Relaxed structures from a DFT study of C2H6 adsorbed on hydroxylated monoclinic HfO2(-111), with 2.3 terminal OH, 2.3 bridging OH and 2.3 H2O per nm²

They can include metastable forms and reference structures, such as a clean host or a free molecule. Learned potentials proposed many of the starting structures, and made any amorphous part.

A slab (C2H30Hf36O84), relaxed in r2SCAN+rVV10 with the first 54 atoms held:
152
Lattice="11.8704 0 0 -4.9449 11.0328 0 0 0 32" pbc="T T F"
H 5.781 0.335 5.001
H 0.175 4.016 5.002
H 6.436 7.677 5
H 2.74 1.61 5.149
H 3.403 8.965 5.148
O 3.085 2.509 5.249
H 2.27 3.106 5.204
H 9.008 5.277 5.155
O -2.521 6.178 5.25
H 8.532 6.772 5.204
O 3.746 9.864 5.249
H 2.93 10.46 5.204
O 6.57 0.337 5.549
O 7.226 7.679 5.548
O 0.965 4.016 5.55
H 7.351 2.435 5.778
H 1.745 6.111 5.779
H -3.86 9.795 5.774
O 7.866 3.129 6.224
O 2.26 6.805 6.224
O -3.345 10.486 6.223
O 10.631 0.476 6.784
O 5.026 4.154 6.785
O -0.58 7.831 6.784
O 4.208 0.469 6.934
O -1.397 4.146 6.936
O 4.867 7.824 6.936
Hf 9.511 2.274 7.338
Hf 3.906 5.952 7.338
Hf -1.699 9.63 7.337
Hf 3.778 2.548 7.42
Hf -1.828 6.225 7.42
Hf 4.438 9.903 7.42
O 8.237 0.675 7.487
O 2.632 4.353 7.487
O -2.974 8.031 7.483
Hf 6.253 0.118 7.598
O 1.75 1.951 7.561
Hf 0.649 3.796 7.598
O 8.016 5.628 7.565
Hf 6.913 7.473 7.598
O 2.41 9.307 7.561
Hf 0.501 0.396 7.899
Hf 6.766 4.074 7.9
Hf 1.161 7.751 7.899
O 5.815 2.093 8.199
O 0.21 5.771 8.199
O 6.476 9.449 8.198
O -0.583 2.231 8.48
O 5.682 5.909 8.48
O 0.077 9.586 8.479
O 8.479 3.11 8.806
O 2.873 6.789 8.806
O -2.731 10.466 8.805
O 3.739 2.849 9.461
O -1.866 6.526 9.459
O 4.399 10.203 9.459
O 6.619 0.162 9.839
O 1.014 3.84 9.84
O 7.279 7.516 9.838
O 0.205 0.294 10.022
O 6.47 3.969 10.022
O 0.865 7.647 10.022
Hf 5.461 1.995 10.361
Hf -0.142 5.671 10.36
Hf 6.122 9.349 10.359
O 4.206 0.414 10.605
Hf -0.265 2.295 10.625
O -1.4 4.091 10.603
Hf 6 5.97 10.617
O 4.866 7.769 10.604
Hf 0.396 9.647 10.617
O 9.647 1.682 10.818
Hf 8.512 3.484 10.811
O 4.041 5.361 10.813
Hf 2.904 7.162 10.81
O -1.563 9.039 10.813
Hf -2.701 10.842 10.808
Hf 8.393 0.1 11.039
Hf 2.788 3.78 11.042
Hf -2.817 7.458 11.037
O 1.77 1.807 11.396
O 8.037 5.481 11.395
O 2.432 9.158 11.396
O 7.234 1.938 11.575
O 1.626 5.614 11.576
O -3.978 9.295 11.569
O 4.515 2.928 11.943
O -1.091 6.6 11.941
O 5.172 10.278 11.939
O -0.249 2.655 12.642
O 6.017 6.32 12.629
O 0.414 9.999 12.629
O 8.841 3.543 12.95
O 3.231 7.218 12.944
O -2.373 10.897 12.939
O 2.435 3.679 13.193
O -3.174 7.361 13.181
O 3.089 11.027 13.186
Hf 1.483 1.7 13.522
Hf 7.747 5.38 13.518
Hf 2.143 9.055 13.524
Hf 7.6 1.964 13.799
Hf 1.993 5.645 13.809
Hf -3.614 9.323 13.799
O 0.238 0.138 13.854
O 5.611 1.414 13.903
O 6.508 3.817 13.871
O 0.007 5.09 13.935
O 0.897 7.496 13.855
O 6.271 8.766 13.906
Hf 4.475 3.224 13.977
Hf -1.133 6.909 13.97
Hf 5.131 10.578 13.972
Hf -1.27 3.505 14.126
Hf 4.995 7.178 14.098
Hf -0.609 10.858 14.095
O 9.64 1.607 14.464
O 4.037 5.298 14.484
O -1.571 8.978 14.48
O 3.226 1.624 14.635
O -2.386 5.322 14.618
O 3.883 8.979 14.637
O 0.408 2.627 15.192
O 6.657 6.337 15.198
O 1.046 10.01 15.197
H 7.17 7.048 15.623
H 1.562 10.715 15.629
H 0.916 3.309 15.661
O 7.268 1.688 15.846
O -3.94 9.058 15.847
O 1.678 5.438 15.863
H 11.139 0.469 16.244
H 5.97 2.63 16.201
O 5.165 3.237 16.163
H 0.384 6.36 16.195
O -0.443 6.941 16.158
H 6.629 9.998 16.199
O 5.827 10.61 16.155
H 5.524 4.13 16.271
H -0.116 7.847 16.259
H 8.05 1.678 16.404
H 2.471 5.444 16.405
H -3.145 9.056 16.389
H 9.845 2.92 16.566
H -1.195 4.485 16.832
H 8.188 4.811 16.908
C 10.026 3.731 17.285
C 8.718 4.356 17.746
H -1.284 3.276 18.104
H 8.06 3.614 18.205
H 8.902 5.138 18.484

A slab (C2H30Hf36O84), relaxed in r2SCAN+rVV10 with the first 54 atoms held:
152
Lattice="11.8704 0 0 -4.9449 11.0328 0 0 0 32" pbc="T T F"
H 5.781 0.335 5.001
H 0.175 4.016 5.002
H 6.436 7.677 5
H 2.74 1.61 5.149
H 3.403 8.965 5.148
O 3.085 2.509 5.249
H 2.27 3.106 5.204
H 9.008 5.277 5.155
O -2.521 6.178 5.25
H 8.532 6.772 5.204
O 3.746 9.864 5.249
H 2.93 10.46 5.204
O 6.57 0.337 5.549
O 7.226 7.679 5.548
O 0.965 4.016 5.55
H 7.351 2.435 5.778
H 1.745 6.111 5.779
H -3.86 9.795 5.774
O 7.866 3.129 6.224
O 2.26 6.805 6.224
O -3.345 10.486 6.223
O 10.631 0.476 6.784
O 5.026 4.154 6.785
O -0.58 7.831 6.784
O 4.208 0.469 6.934
O -1.397 4.146 6.936
O 4.867 7.824 6.936
Hf 9.511 2.274 7.338
Hf 3.906 5.952 7.338
Hf -1.699 9.63 7.337
Hf 3.778 2.548 7.42
Hf -1.828 6.225 7.42
Hf 4.438 9.903 7.42
O 8.237 0.675 7.487
O 2.632 4.353 7.487
O -2.974 8.031 7.483
Hf 6.253 0.118 7.598
O 1.75 1.951 7.561
Hf 0.649 3.796 7.598
O 8.016 5.628 7.565
Hf 6.913 7.473 7.598
O 2.41 9.307 7.561
Hf 0.501 0.396 7.899
Hf 6.766 4.074 7.9
Hf 1.161 7.751 7.899
O 5.815 2.093 8.199
O 0.21 5.771 8.199
O 6.476 9.449 8.198
O -0.583 2.231 8.48
O 5.682 5.909 8.48
O 0.077 9.586 8.479
O 8.479 3.11 8.806
O 2.873 6.789 8.806
O -2.731 10.466 8.805
O 3.739 2.848 9.46
O -1.866 6.526 9.459
O 4.398 10.203 9.459
O 6.619 0.162 9.839
O 1.014 3.84 9.84
O 7.279 7.516 9.838
O 0.205 0.294 10.022
O 6.471 3.97 10.022
O 0.865 7.647 10.021
Hf 5.462 1.994 10.36
Hf -0.143 5.672 10.36
Hf 6.122 9.349 10.359
O 4.206 0.414 10.605
Hf -0.266 2.295 10.626
O -1.4 4.092 10.603
Hf 6.001 5.97 10.617
O 4.866 7.768 10.604
Hf 0.396 9.647 10.617
O 9.647 1.682 10.818
Hf 8.512 3.484 10.812
O 4.041 5.361 10.813
Hf 2.904 7.162 10.81
O -1.564 9.039 10.813
Hf -2.702 10.841 10.808
Hf 8.393 0.1 11.039
Hf 2.787 3.78 11.04
Hf -2.817 7.458 11.038
O 1.77 1.807 11.395
O 8.037 5.481 11.397
O 2.432 9.158 11.396
O 7.234 1.938 11.575
O 1.626 5.615 11.576
O -3.979 9.295 11.569
O 4.515 2.927 11.941
O -1.091 6.602 11.941
O 5.172 10.277 11.94
O -0.251 2.653 12.642
O 6.017 6.321 12.63
O 0.414 9.998 12.629
O 3.231 7.218 12.943
O -2.374 10.896 12.939
O 8.842 3.543 12.952
O 2.435 3.678 13.191
O -3.175 7.362 13.182
O 3.089 11.027 13.187
Hf 1.483 1.699 13.52
Hf 7.747 5.379 13.521
Hf 2.143 9.055 13.524
Hf 7.6 1.964 13.799
Hf 1.993 5.644 13.806
Hf -3.615 9.324 13.801
O 0.236 0.138 13.855
O 5.611 1.413 13.902
O 6.507 3.816 13.87
O 0.006 5.091 13.932
O 0.898 7.495 13.857
O 6.271 8.766 13.909
Hf 4.473 3.223 13.974
Hf -1.135 6.909 13.971
Hf 5.131 10.578 13.973
Hf -1.27 3.506 14.129
Hf 4.995 7.178 14.098
Hf -0.61 10.857 14.094
O 9.64 1.606 14.469
O 4.035 5.297 14.484
O -1.572 8.979 14.481
O 3.226 1.624 14.632
O -2.387 5.326 14.619
O 3.882 8.978 14.637
O 0.417 2.632 15.186
O 6.653 6.332 15.2
O 1.045 10.01 15.197
H 0.928 3.323 15.641
H 7.169 7.037 15.631
H 1.56 10.717 15.627
O 7.267 1.685 15.847
O 1.674 5.42 15.861
O -3.938 9.072 15.85
H 5.963 2.628 16.201
O 5.161 3.238 16.16
H 0.387 6.365 16.194
O -0.436 6.95 16.157
H -0.103 7.854 16.247
H 6.629 10.002 16.201
O 5.819 10.604 16.158
H 11.114 0.467 16.261
H 5.523 4.13 16.258
H 8.052 1.658 16.402
H 2.471 5.425 16.399
H -3.144 9.071 16.392
H 9.694 3.124 16.484
H -1.02 4.462 16.791
C 10.163 3.751 17.256
H 9.356 4.344 17.689
H -0.179 2.322 17.815
C -1 2.874 18.276
H 10.187 2.152 18.727
H -0.577 3.478 19.081

A slab (C2H30Hf36O84), relaxed in r2SCAN+rVV10 with the first 54 atoms held:
152
Lattice="11.8704 0 0 -4.9449 11.0328 0 0 0 32" pbc="T T F"
H 5.781 0.335 5.001
H 0.175 4.016 5.002
H 6.436 7.677 5
H 2.74 1.61 5.149
H 3.403 8.965 5.148
O 3.085 2.509 5.249
H 2.27 3.106 5.204
H 9.008 5.277 5.155
O -2.521 6.178 5.25
H 8.532 6.772 5.204
O 3.746 9.864 5.249
H 2.93 10.46 5.204
O 6.57 0.337 5.549
O 7.226 7.679 5.548
O 0.965 4.016 5.55
H 7.351 2.435 5.778
H 1.745 6.111 5.779
H -3.86 9.795 5.774
O 7.866 3.129 6.224
O 2.26 6.805 6.224
O -3.345 10.486 6.223
O 10.631 0.476 6.784
O 5.026 4.154 6.785
O -0.58 7.831 6.784
O 4.208 0.469 6.934
O -1.397 4.146 6.936
O 4.867 7.824 6.936
Hf 9.511 2.274 7.338
Hf 3.906 5.952 7.338
Hf -1.699 9.63 7.337
Hf 3.778 2.548 7.42
Hf -1.828 6.225 7.42
Hf 4.438 9.903 7.42
O 8.237 0.675 7.487
O 2.632 4.353 7.487
O -2.974 8.031 7.483
Hf 6.253 0.118 7.598
O 1.75 1.951 7.561
Hf 0.649 3.796 7.598
O 8.016 5.628 7.565
Hf 6.913 7.473 7.598
O 2.41 9.307 7.561
Hf 0.501 0.396 7.899
Hf 6.766 4.074 7.9
Hf 1.161 7.751 7.899
O 5.815 2.093 8.199
O 0.21 5.771 8.199
O 6.476 9.449 8.198
O -0.583 2.231 8.48
O 5.682 5.909 8.48
O 0.077 9.586 8.479
O 8.479 3.11 8.806
O 2.873 6.789 8.806
O -2.731 10.466 8.805
O 3.739 2.849 9.46
O -1.866 6.527 9.459
O 4.399 10.205 9.46
O 6.619 0.161 9.839
O 1.014 3.84 9.84
O 7.279 7.517 9.838
O 0.205 0.294 10.022
O 6.47 3.97 10.022
O 0.865 7.648 10.022
Hf 5.462 1.994 10.361
Hf -0.143 5.672 10.36
Hf 6.121 9.35 10.36
O 4.206 0.414 10.603
Hf -0.265 2.294 10.622
O -1.4 4.092 10.603
Hf 6.001 5.97 10.617
O 4.865 7.769 10.602
Hf 0.396 9.648 10.618
O 9.648 1.683 10.818
Hf 8.511 3.484 10.811
O 4.042 5.361 10.816
Hf 2.904 7.162 10.81
O -1.563 9.039 10.815
Hf -2.701 10.841 10.809
Hf 8.393 0.101 11.041
Hf 2.788 3.779 11.041
Hf -2.817 7.458 11.038
O 1.77 1.806 11.397
O 8.037 5.482 11.395
O 2.432 9.159 11.397
O 7.233 1.938 11.573
O 1.627 5.615 11.575
O -3.978 9.295 11.571
O 4.512 2.922 11.943
O -1.09 6.601 11.941
O 5.172 10.278 11.941
O -0.246 2.655 12.637
O 6.02 6.328 12.628
O 0.416 10.003 12.631
O 8.839 3.544 12.947
O 3.23 7.221 12.943
O -2.373 10.898 12.941
O 2.435 3.679 13.193
O -3.172 7.361 13.184
O 3.09 11.03 13.191
Hf 1.484 1.701 13.523
Hf 7.746 5.381 13.519
Hf 2.144 9.056 13.525
Hf 7.601 1.969 13.804
Hf 1.993 5.646 13.807
Hf -3.613 9.324 13.801
O 0.239 0.141 13.858
O 5.614 1.415 13.917
O 6.502 3.821 13.852
O 0.007 5.091 13.927
O 0.898 7.497 13.861
O 6.272 8.769 13.909
Hf 4.474 3.226 13.977
Hf -1.133 6.908 13.972
Hf 5.132 10.58 13.975
Hf -1.271 3.502 14.114
Hf 4.995 7.181 14.098
Hf -0.609 10.859 14.098
O 9.646 1.612 14.466
O 4.037 5.301 14.48
O -1.57 8.979 14.482
O 3.225 1.625 14.636
O -2.384 5.319 14.621
O 3.883 8.98 14.638
O 0.401 2.641 15.195
O 6.654 6.332 15.198
O 1.046 10.006 15.201
H 0.916 3.332 15.646
H 7.169 7.036 15.631
H 1.564 10.7 15.644
O -3.937 9.062 15.849
O 7.286 1.751 15.853
O 1.678 5.413 15.859
H 5.981 2.663 16.196
O 5.165 3.258 16.156
H 0.364 6.335 16.203
O -0.452 6.927 16.161
H 6.63 9.992 16.199
O 5.826 10.602 16.157
H 11.136 0.46 16.255
H 5.509 4.157 16.256
H -0.112 7.827 16.268
H 8.075 1.776 16.403
H 2.474 5.417 16.398
H -3.144 9.063 16.392
H 9.567 4.361 16.835
H 10.149 2.678 16.887
C 9.907 3.557 17.495
H 0.077 4.279 17.679
H 9.06 3.283 18.129
C -0.76 3.995 18.319
H -1.005 4.862 18.935
H -0.42 3.197 18.982

A slab (C2H30Hf36O84), relaxed in r2SCAN+rVV10 with the first 54 atoms held:
152
Lattice="11.8704 0 0 -4.9449 11.0328 0 0 0 32" pbc="T T F"
H 5.781 0.335 5.001
H 0.175 4.016 5.002
H 6.436 7.677 5
H 2.74 1.61 5.149
H 3.403 8.965 5.148
O 3.085 2.509 5.249
H 2.27 3.106 5.204
H 9.008 5.277 5.155
O -2.521 6.178 5.25
H 8.532 6.772 5.204
O 3.746 9.864 5.249
H 2.93 10.46 5.204
O 6.57 0.337 5.549
O 7.226 7.679 5.548
O 0.965 4.016 5.55
H 7.351 2.435 5.778
H 1.745 6.111 5.779
H -3.86 9.795 5.774
O 7.866 3.129 6.224
O 2.26 6.805 6.224
O -3.345 10.486 6.223
O 10.631 0.476 6.784
O 5.026 4.154 6.785
O -0.58 7.831 6.784
O 4.208 0.469 6.934
O -1.397 4.146 6.936
O 4.867 7.824 6.936
Hf 9.511 2.274 7.338
Hf 3.906 5.952 7.338
Hf -1.699 9.63 7.337
Hf 3.778 2.548 7.42
Hf -1.828 6.225 7.42
Hf 4.438 9.903 7.42
O 8.237 0.675 7.487
O 2.632 4.353 7.487
O -2.974 8.031 7.483
Hf 6.253 0.118 7.598
O 1.75 1.951 7.561
Hf 0.649 3.796 7.598
O 8.016 5.628 7.565
Hf 6.913 7.473 7.598
O 2.41 9.307 7.561
Hf 0.501 0.396 7.899
Hf 6.766 4.074 7.9
Hf 1.161 7.751 7.899
O 5.815 2.093 8.199
O 0.21 5.771 8.199
O 6.476 9.449 8.198
O -0.583 2.231 8.48
O 5.682 5.909 8.48
O 0.077 9.586 8.479
O 8.479 3.11 8.806
O 2.873 6.789 8.806
O -2.731 10.466 8.805
O 3.739 2.849 9.46
O -1.866 6.527 9.46
O 4.399 10.204 9.46
O 6.619 0.161 9.839
O 1.014 3.839 9.84
O 7.279 7.517 9.838
O 0.205 0.293 10.022
O 6.47 3.97 10.022
O 0.865 7.647 10.022
Hf 5.462 1.994 10.361
Hf -0.143 5.671 10.36
Hf 6.121 9.35 10.36
O 4.206 0.414 10.604
Hf -0.265 2.294 10.622
O -1.4 4.091 10.603
Hf 6.001 5.97 10.617
O 4.865 7.769 10.603
Hf 0.396 9.648 10.618
O 9.648 1.683 10.818
Hf 8.511 3.484 10.811
O 4.042 5.361 10.816
Hf 2.904 7.162 10.81
O -1.563 9.039 10.815
Hf -2.701 10.841 10.809
Hf 8.393 0.101 11.041
Hf 2.788 3.779 11.041
Hf -2.817 7.458 11.038
O 1.77 1.806 11.397
O 8.037 5.482 11.395
O 2.432 9.159 11.397
O 7.233 1.937 11.573
O 1.627 5.615 11.575
O -3.978 9.295 11.571
O 4.512 2.922 11.943
O -1.09 6.602 11.941
O 5.172 10.278 11.941
O -0.247 2.654 12.637
O 6.02 6.327 12.628
O 0.415 10.002 12.631
O 8.839 3.544 12.948
O 3.23 7.221 12.943
O -2.372 10.898 12.941
O 2.435 3.678 13.192
O -3.172 7.36 13.184
O 3.09 11.03 13.191
Hf 1.484 1.701 13.523
Hf 7.746 5.381 13.519
Hf 2.144 9.056 13.525
Hf 7.601 1.968 13.804
Hf 1.993 5.645 13.807
Hf -3.613 9.323 13.801
O 0.239 0.14 13.859
O 5.614 1.414 13.916
O 6.502 3.82 13.853
O 0.007 5.091 13.927
O 0.898 7.496 13.862
O 6.272 8.768 13.908
Hf 4.474 3.226 13.977
Hf -1.133 6.907 13.972
Hf 5.132 10.58 13.975
Hf -1.27 3.501 14.115
Hf 4.995 7.18 14.097
Hf -0.609 10.858 14.098
O 9.646 1.611 14.466
O 4.037 5.3 14.481
O -1.57 8.978 14.482
O 3.225 1.624 14.635
O -2.384 5.318 14.622
O 3.883 8.979 14.638
O 0.402 2.641 15.195
O 6.654 6.332 15.198
O 1.047 10.006 15.201
H 0.917 3.332 15.644
H 7.169 7.037 15.63
H 1.564 10.7 15.644
O -3.938 9.059 15.848
O 7.285 1.749 15.853
O 1.678 5.409 15.858
H 5.981 2.661 16.196
O 5.165 3.257 16.156
H 0.363 6.332 16.203
O -0.453 6.924 16.162
H 6.629 9.989 16.199
O 5.827 10.6 16.157
H 11.139 0.457 16.255
H 5.51 4.156 16.256
H -0.111 7.823 16.27
H 8.074 1.772 16.402
H 2.473 5.412 16.398
H -3.145 9.059 16.392
H 9.579 4.351 16.835
H 10.159 2.667 16.886
C 9.917 3.546 17.494
H 0.087 4.266 17.684
H 9.068 3.272 18.126
C -0.752 3.98 18.322
H -0.997 4.845 18.941
H -0.412 3.18 18.982
